Relaxed structures: amorphous Ta52Nb41Ge7 oxide

A learned potential made each cell by melting and quenching, and DFT then relaxed it at 0 K.

A cell of the glass, with its volume free (Ge2Nb11O69Ta15), relaxed in r2SCAN+rVV10:
97
Lattice="11.2915 0 0 0 11.2915 0 0 0 11.2915" pbc="T T T"
Ge 8.092 0.411 0.146
O 4.625 1.178 0.17
O 3.474 6.085 0.524
Nb 4.968 10.484 0.486
O 6.441 3.404 0.663
O 4.897 8.61 0.813
O 0.719 10.328 0.797
Ta 5.226 6.767 0.891
O 10.423 5.607 1.064
O 2.906 3.401 1.239
O 7.024 7.424 1.635
O 7.971 1.114 1.735
Nb 3.873 1.865 1.69
O 2.411 0.766 2.255
O 5.561 5.439 2.319
O 4.915 11.029 2.341
O 8.402 4.564 2.409
Ta 0.953 10.875 2.521
Nb 6.671 3.987 2.589
O 10.606 0.585 2.711
O 8.537 9.828 2.725
O 5.173 2.491 2.79
Ta 10.273 5.397 2.976
O 3.339 7.49 3.015
O 9.414 7.143 3.075
Ta 7.815 8.102 3.129
O 0.013 3.631 3.215
Ta 8.605 0.324 3.434
O 0.583 6.352 3.355
O 1.147 9.345 3.609
O 9.12 2.159 3.991
Nb 1.971 7.472 4.079
O 6.293 9.24 4.052
Ta 10.966 2.104 4.209
O 6.948 0.684 4.345
O 6.776 3.612 4.405
Nb 5.166 10.858 4.381
O 1.028 0.606 4.507
O 3.354 10.542 4.601
O 7.357 7.128 4.742
O 9.532 5.004 4.809
O 9.476 11.046 5.059
O 2.462 6.081 5.355
O 4.907 1.059 5.613
Nb 6.714 2.343 5.837
O 4.8 7.441 5.818
Nb 1.762 10.535 5.831
O 2.319 8.526 5.883
O 10.888 2.69 5.992
Ta 6.456 8.251 5.981
O 0.098 9.642 6.241
O 5.579 10.021 6.223
Ta 9.65 4.398 6.545
O 8.213 9.091 6.509
O 8.282 2.976 6.624
O 5.46 3.335 6.689
O 11.284 5.271 6.841
Ta 9.671 10.182 6.82
Ta 3.247 6.918 6.859
O 1.202 0.722 7
O 3.152 10.615 7.334
O 6.843 0.921 7.355
O 9.604 0.693 7.533
Nb 5.158 0.261 7.576
O 4.305 5.49 7.578
O 8.517 5.476 7.677
O 6.543 7.394 7.761
Ta 11.155 1.574 8.008
O 2.329 3.673 7.966
Ta 4.222 3.701 8.233
O 1.877 6.425 8.161
O 4.307 1.754 8.346
O 10.735 3.393 8.452
Ta 0.894 4.906 8.532
O 3.758 8.073 8.482
O 10.006 9.692 8.685
Ta 7.231 6.168 8.937
O 6.385 4.205 8.95
Ta 3.163 9.687 9.046
O 5.063 10.466 9.106
O 1.316 9.506 9.299
O 10.797 6.04 9.396
O 0.126 0.667 9.603
O 8.323 7.317 9.934
O 4.106 3.952 10.11
O 8.043 1.7 10.223
Nb 10.999 10.044 10.277
Nb 7.345 3.445 10.385
O 1.371 4.581 10.426
O 8.513 4.831 10.465
O 5.975 6.288 10.574
Nb 9.896 6.598 10.821
O 3.311 10.217 10.912
O 10.66 8.261 11.066
Ge 2.888 4.561 11.217
O 6.761 10.589 11.225
O 9.527 10.812 11.21

A cell of the glass, with its volume free (Ge2Nb12O69Ta14), relaxed in r2SCAN+rVV10:
97
Lattice="11.1736 0 0 0 11.1736 0 0 0 11.1736" pbc="T T T"
O 6.843 9.578 0.262
O 1.656 11.135 0.312
Ta 3.971 6.438 0.386
O 9.84 6.798 0.505
O 0.026 2.545 0.645
Ta 6.544 3.847 0.598
Nb 10.66 8.743 0.573
Nb 1.893 1.537 0.918
O 2.915 4.774 0.889
O 8.263 2.932 1.104
O 7.602 5.429 1.186
O 2.546 7.227 1.557
Nb 7.463 10.795 1.579
O 8.983 8.746 1.652
Nb 9.753 2.218 1.872
O 0.666 8.925 1.908
O 6.14 0.775 2.04
O 3.531 1.517 1.969
Ta 8.245 6.986 2.046
O 9.182 0.484 2.101
O 4.702 6.023 2.221
O 5.815 3.4 2.278
O 6.591 7.614 2.595
O 0.748 1.582 2.693
Ta 2.757 5.168 2.712
O 0.836 4.915 2.937
O 4.233 8.774 2.904
Ta 2.262 8.534 3.09
O 2.183 10.509 3.081
Ta 4.864 2.05 3.228
O 7.397 9.994 3.315
O 3.47 3.657 3.434
O 9.778 3.157 3.458
O 8.8 6.446 3.717
Nb 5.064 7.317 3.747
O 3.167 6.701 3.975
Nb 1.657 0.759 4.144
O 0.852 8.044 4.335
Ta 11.1 4.203 4.465
O 5.83 0.79 4.567
O 3.394 1.33 4.664
O 6.309 6.13 4.815
Ge 6.504 10.355 4.753
O 5.366 3.042 5.005
O 2.811 9.167 5.056
O 0.862 2.733 5.227
O 5.525 8.961 5.195
O 0.656 10.955 5.332
O 9.666 4.872 5.512
O 1.189 5.214 5.555
Ta 8.032 5.941 5.562
Ta 0.945 9.057 5.974
O 10.201 8.971 6.063
O 7.695 10.474 6.071
Nb 4.792 1.849 6.283
O 4.053 7.351 6.434
O 8.153 7.512 6.498
Ta 3.92 9.425 6.662
O 4.774 11.087 6.682
Nb 1.796 3.95 6.819
O 3.207 2.724 6.9
O 7.532 4.925 7.137
Nb 8.671 9.29 7.103
O 2.224 9.961 7.245
O 1.138 7.699 7.369
O 5.683 2.144 7.905
O 2.384 5.456 7.855
O 0.491 3.483 7.994
O 4.92 4.902 7.968
Nb 4.106 6.6 8.094
O 9.891 10.199 8.253
O 8.031 1.071 8.432
O 4.393 8.812 8.468
O 7.531 9.06 8.728
Ta 6.672 5.118 8.793
O 10.367 6.482 8.799
O 5.868 6.973 8.838
Ta 1.06 6.795 9.041
O 10.661 1.619 9.446
Ta 9.395 0.333 9.537
O 5.6 10.908 9.548
Ta 6.458 1.419 9.551
O 7.202 3.568 9.77
O 7.906 6.229 9.769
O 3.038 6.829 9.806
Nb 5.957 9.01 9.778
Nb 0.4 3.348 9.966
O 1.012 5.13 10.061
Ge 9.524 5.827 10.211
O 0.658 8.097 10.345
O 9.819 4.137 10.367
O 2.071 2.551 10.454
O 5.372 5.148 10.847
O 7.907 0.693 10.858
O 5.611 2.266 11.032
O 10.085 10.314 10.956
O 5.01 7.939 11.115

A cell of the glass, with its volume free (Ge2Nb11O69Ta15), relaxed in r2SCAN+rVV10:
97
Lattice="11.3973 0 0 0 11.3973 0 0 0 11.3973" pbc="T T T"
O 2.264 10.339 0.127
Nb 6.192 0.087 0.311
O 6.069 3.784 0.386
O 6.071 7.505 0.678
Ta 2.828 0.793 0.822
O 3.588 2.532 0.943
O 2.275 7.143 0.885
O 8.424 8.533 0.965
O 10.867 10.421 1.099
O 8.089 11.391 1.172
O 8.233 5.136 1.273
O 10.746 2.618 1.494
O 5.962 1.496 1.587
O 5.714 10.005 1.56
Ta 9.17 10.038 1.749
Nb 5.067 3.116 2.11
O 4.013 4.903 2.347
O 1.189 5.122 2.271
Ta 5.768 8.32 2.362
O 3.451 11.307 2.415
Ta 2.777 6.251 2.499
O 1.7 1.628 2.602
O 4.075 7.751 2.833
Ge 0.049 2.067 2.986
O 6.579 4.034 3.043
Ta 7.932 5.355 3.136
O 9.93 5.93 3.134
O 6.965 6.903 3.227
O 10.562 0.702 3.576
O 4.245 2.271 3.616
O 9.446 9.788 3.584
Nb 0.096 5.284 3.825
Ta 2.99 0.83 4.007
O 6.451 9.282 4.005
O 11.279 3.428 4.087
O 1.851 6.544 4.195
O 1.471 10.979 4.391
Nb 11.077 10.451 4.547
O 0.148 8.561 4.688
O 8.548 4.738 4.898
O 2.037 2.083 5.293
O 4.094 0.038 5.391
O 0.042 5.765 5.705
Ta 6.611 9.011 5.814
Ta 0.891 7.473 6.034
O 5.016 8.171 6.304
O 8.235 8.211 6.262
O 10.601 10.859 6.252
O 2.237 8.892 6.44
O 7.524 2.778 6.672
Nb 8.362 4.408 6.709
O 6.42 10.658 6.653
O 6.843 5.586 6.965
Ta 1.741 2.129 7.108
Nb 4.668 0.091 7.173
O 2.502 6.537 7.19
O 11.01 7.939 7.319
O 10.023 3.786 7.493
O 0.111 1.494 7.605
Ta 3.562 8.334 7.632
O 2.943 0.908 7.752
O 5.511 1.585 7.817
O 2.151 3.808 7.848
O 9.221 6.02 7.911
Nb 9.129 7.971 8.032
O 8.88 1.128 8.225
O 9.215 9.879 8.242
O 4.291 9.998 8.242
Ta 10.387 11.334 8.163
Ta 7.266 1.993 8.531
Ta 3.285 5.228 8.489
Ge 6.189 6.081 8.506
O 5.002 4.536 8.552
O 4.585 6.897 8.556
O 7.035 7.817 8.599
O 0.565 10.485 8.927
Nb 10.513 4.901 9.022
O 7.593 3.752 9.06
O 0.49 6.155 9.309
O 2.579 8.264 9.369
O 11.292 3.276 9.917
O 9.141 7.905 9.921
O 6.812 1.083 10.144
O 10.324 0.361 10.242
O 2.787 5.55 10.205
O 6.859 5.972 10.176
O 9.483 5.181 10.433
Nb 1.59 7.237 10.512
O 6.728 9.768 10.55
Ta 7.333 8.055 10.676
O 0.278 8.528 10.847
Ta 0.556 10.462 10.85
Nb 10.554 2.085 11.097
O 8.789 2.699 11.109
Nb 7.639 4.319 11.075
O 4.386 0.347 11.174
O 1.073 1.088 11.342

A cell of the glass, with its volume free (Ge2Nb12O69Ta14), relaxed in r2SCAN+rVV10:
97
Lattice="11.3291 0 0 0 11.3291 0 0 0 11.3291" pbc="T T T"
Ta 7.996 0.424 0.135
Nb 1.207 6.821 0.377
O 1.291 4.887 0.5
O 5.22 8.573 0.566
Nb 4.835 6.824 0.903
O 9.253 7.493 1.01
O 1.054 10.626 0.974
O 9.674 0.427 1.094
O 3.029 6.564 1.139
Ta 0.226 0.94 1.247
O 5.983 3.478 1.247
O 1.566 2.321 1.574
O 7.078 1.014 1.747
O 4.282 10.619 1.725
O 10.457 2.715 1.82
O 0.506 7.594 1.955
Ta 0.732 3.992 2.103
O 10.57 5.307 2.226
O 5.592 6.419 2.537
Nb 6.333 2.482 2.789
Ta 9.752 6.89 2.809
O 1.89 5.221 3.171
O 9.142 8.824 3.159
O 0.063 0.708 3.296
O 8.1 2.906 3.349
O 8.162 6.067 3.299
O 2.989 8.152 3.331
Ta 4.489 10.799 3.543
Ta 9.806 2.109 3.63
Nb 1.65 7.063 3.574
O 6.401 10.212 3.642
O 5.074 1.262 3.655
O 8.881 0.385 3.849
O 5.71 4.032 3.825
O 0.182 3.348 3.913
O 2.64 11.074 3.976
Nb 8.203 10.026 4.127
Ta 6.435 5.745 4.204
O 10.965 7.176 4.384
Ge 1.165 0.315 4.653
O 6.756 7.672 4.779
O 4.469 9.579 5.162
O 4.68 6.275 5.312
O 1.542 1.769 5.528
O 9.958 2.419 5.458
O 7.542 4.816 5.51
O 1.807 7.028 5.522
O 0.183 10.661 5.694
Ta 0.413 3.258 5.921
O 10.52 4.995 5.878
O 8.83 9.783 5.881
Ta 5.395 8.216 5.964
O 1.93 4.49 6.187
Ge 8.854 5.198 6.546
Nb 3.206 5.812 6.616
Ta 0.105 6.829 6.61
O 9.126 6.971 6.739
O 6.557 9.131 7.112
Ta 10.234 10.337 7.117
O 11.201 8.529 7.176
O 9.605 0.757 7.417
O 6.594 6.448 7.37
O 4.21 7.609 7.41
O 0.112 2.662 7.654
O 4.213 5.027 7.895
O 1.963 6.769 7.868
Ta 7.825 7.945 8.007
O 8.805 4.519 8.153
O 11.12 5.772 8.179
O 9.034 9.39 8.475
O 0.115 11.082 8.622
O 1.972 9.623 8.657
Nb 3.042 8.147 8.946
Nb 10.525 1.521 8.986
Nb 5.596 6.035 9.021
O 6.308 4.267 9.246
O 8.974 7.015 9.437
O 6.606 7.672 9.461
O 4.448 9.318 9.458
Ta 10.011 5.081 9.586
O 9.107 0.761 9.896
O 10.545 3.32 9.916
O 4.028 6.71 9.988
Nb 1.182 10.465 10.256
O 0.427 1.024 10.59
O 10.953 9.282 10.588
O 2.965 11.097 10.611
O 11.027 6.47 10.672
O 2.015 8.255 10.694
Nb 9.346 8.412 10.743
O 7.515 2.234 10.847
O 6.074 11.312 10.793
Ta 7.015 3.988 10.983
O 8.639 4.859 11.03
O 5.982 5.751 11.149
Nb 4.633 10.289 11.106
O 8.169 9.789 11.19

A cell of the glass, with its volume free (Ge2Nb11O69Ta15), relaxed in r2SCAN+rVV10:
97
Lattice="11.0762 0 0 0 11.0762 0 0 0 11.0762" pbc="T T T"
O 2.197 2.974 0.02
Ta 9.058 6.403 0.11
O 4.815 5.064 0.205
O 6.937 2.454 0.359
O 9.642 8.241 0.447
O 2.071 0.203 0.713
O 5.983 7.598 0.94
Nb 3.345 4.233 1
O 4.092 9.39 0.955
O 7.865 9.636 1.241
O 0.032 4.033 1.348
Nb 2.245 9.506 1.289
O 4.399 2.761 1.537
O 5.603 0.369 1.638
Nb 5.905 9.403 1.6
O 9.091 5.708 1.801
O 2.152 7.494 1.794
O 0.378 9.555 1.942
Nb 9.658 9.506 2.146
O 9.547 0.315 2.535
O 2.77 4.873 2.674
Ta 10.384 4.578 3.005
Nb 5.253 2.114 3.147
O 7.064 1.569 3.22
O 2.715 9.992 3.218
O 0.244 6.202 3.382
O 5.857 9.088 3.378
O 8.869 3.461 3.523
O 9.469 8.376 3.531
Nb 2.135 6.929 3.55
O 6.008 3.778 3.715
O 0.669 3.556 3.829
O 3.951 7.238 3.75
O 6.717 6.493 3.949
Ta 8.768 1.296 3.954
O 3.513 2.612 4.016
O 4.922 0.569 4.314
Ge 2.328 3.822 4.361
Nb 7.468 4.859 4.44
O 9.282 5.744 4.59
O 1.115 8.12 4.627
Ta 3.51 10.558 4.777
Ta 5.463 7.696 4.867
O 8.353 10.813 4.908
O 10.368 1.657 5.004
O 2.24 5.446 5.138
Ta 10.397 7.36 5.058
O 4.203 9.094 5.628
O 8.04 2.304 5.75
O 2.364 0.404 5.954
O 4.966 6.302 6.02
O 6.792 8.587 5.958
O 2.064 3.275 6.16
O 7.067 4.819 6.178
O 9.495 8.596 6.153
O 0.157 6.424 6.461
O 5.232 2.972 6.583
O 10.749 4.002 6.584
Nb 7.98 9.864 6.57
Ta 9.89 2.385 6.68
O 6.587 0.295 6.795
Ge 2.037 1.747 7.004
Ta 1.377 5.101 7.119
Ta 6.748 2.083 7.237
Nb 5.188 4.915 7.317
O 9.378 0.326 7.46
O 0.36 1.543 7.545
O 3.395 4.873 7.652
O 8.54 2.815 8.101
O 2.951 1.864 8.444
O 1.751 6.68 8.356
O 7.737 9.486 8.416
O 6.3 3.838 8.649
O 5.778 6.285 8.574
O 0.952 4.181 8.748
Nb 10.491 0.155 9.026
O 6.766 1.489 9.175
O 10.131 9.413 9.215
O 1.33 10.87 9.178
Ta 7.679 3.298 9.912
Ta 2.211 1.175 10.138
O 0.29 1.857 10.14
Nb 2.191 7.038 10.094
O 4.006 7.261 10.16
O 7.669 7.531 10.177
Ta 8.379 9.44 10.199
O 10.583 5.817 10.344
O 9.074 0.213 10.381
O 4.156 1.01 10.392
O 9.488 3.511 10.384
Ta 5.843 6.499 10.44
Ta 0.322 3.85 10.528
O 6.418 10.164 10.508
O 7.451 5.176 10.643
O 1.629 8.717 10.668
Ta 5.909 0.872 10.85
O 1.994 5.358 11.006

A cell of the glass, with its volume free (Ge2Nb12O69Ta14), relaxed in r2SCAN+rVV10:
97
Lattice="11.3326 0 0 0 11.3326 0 0 0 11.3326" pbc="T T T"
O 2.62 6.15 0.121
O 10.991 6.601 0.065
O 2.823 0.581 0.34
O 7.974 11.147 0.265
O 4.911 7.618 0.368
Ta 5.2 3.739 0.491
O 5.237 1.811 0.903
O 0.96 4.457 1.029
Ta 6.373 0.111 1.147
O 8.641 7.713 1.28
Nb 2.871 7.771 1.271
O 3.379 3.281 1.358
Nb 10.525 7.386 1.705
O 6.277 9.624 1.689
O 5.71 4.74 1.93
O 1.134 7.643 1.926
Ta 3.375 1.557 2.004
O 10.519 9.355 2.153
O 10.203 2.573 2.255
Ge 7.35 8.358 2.264
O 7.318 1.125 2.48
Ta 11.308 4.119 2.474
O 10.217 5.611 2.482
O 3.458 9.145 2.463
O 4.735 0.135 2.555
O 1.619 0.795 2.608
O 3.599 6.496 2.56
O 6.395 7.09 2.897
Ta 8.78 1.949 3.327
Ta 5.061 5.823 3.46
O 7.897 3.624 3.555
O 8.135 9.194 3.608
Ge 4.379 10.06 3.601
O 9.55 0.195 3.717
O 3.328 1.981 3.906
O 1.116 3.931 3.911
O 10.511 7.611 3.9
Nb 10.16 9.799 3.93
O 3.996 4.373 4.202
Nb 1.778 0.435 4.449
O 5.704 9.392 4.472
O 0.493 10.383 4.683
O 3.3 10.715 4.828
O 6.394 5.085 4.94
Ta 2.645 3.501 5.129
O 4.795 6.903 5.131
O 9.061 2.25 5.237
O 9.48 5.124 5.321
Ta 7.864 3.988 5.483
Nb 9.747 6.986 5.479
O 7.812 7.175 5.481
Nb 7.279 9.18 5.528
O 1.445 1.845 5.574
O 9.369 9.094 5.681
O 2.083 5.264 5.924
O 7.367 10.984 5.951
O 6.803 2.477 6.117
Nb 5.994 6.446 6.47
O 3.488 3.223 6.821
O 11.041 6.999 6.801
O 9.782 0.315 6.861
Ta 8.05 1.24 6.878
O 6.339 8.302 7.003
O 7.461 5.085 7.183
O 2.327 7.798 7.309
Nb 1.403 6.158 7.364
O 0.006 4.495 7.478
O 4.779 5.631 7.634
O 8.81 2.729 7.926
O 0.137 1.601 8.442
Nb 10.686 11.174 8.439
O 7.244 0.493 8.489
O 5.92 3.406 8.481
Ta 4.114 3.957 8.487
O 9.185 9.711 8.618
O 0.721 9.869 8.626
Ta 10.632 3.338 8.655
O 2.332 5.024 8.778
O 3.155 10.548 8.942
Ta 2.249 8.746 9.045
O 4.181 8.099 9.079
Nb 7.439 4.427 9.205
O 1.057 7.081 9.319
O 3.732 2.174 9.379
O 9.255 4.499 9.572
O 6.753 6.132 9.63
Nb 8.015 10.614 9.701
O 9.709 0.379 9.933
Ta 3.803 0.481 10.11
O 0.398 3.824 10.095
Nb 5.653 7.673 10.073
O 6.941 9.024 10.052
O 4.419 4.61 10.376
Ta 1.131 5.555 10.583
O 5.487 11.185 10.686
O 6.895 3.606 10.886
O 2.408 8.76 10.96
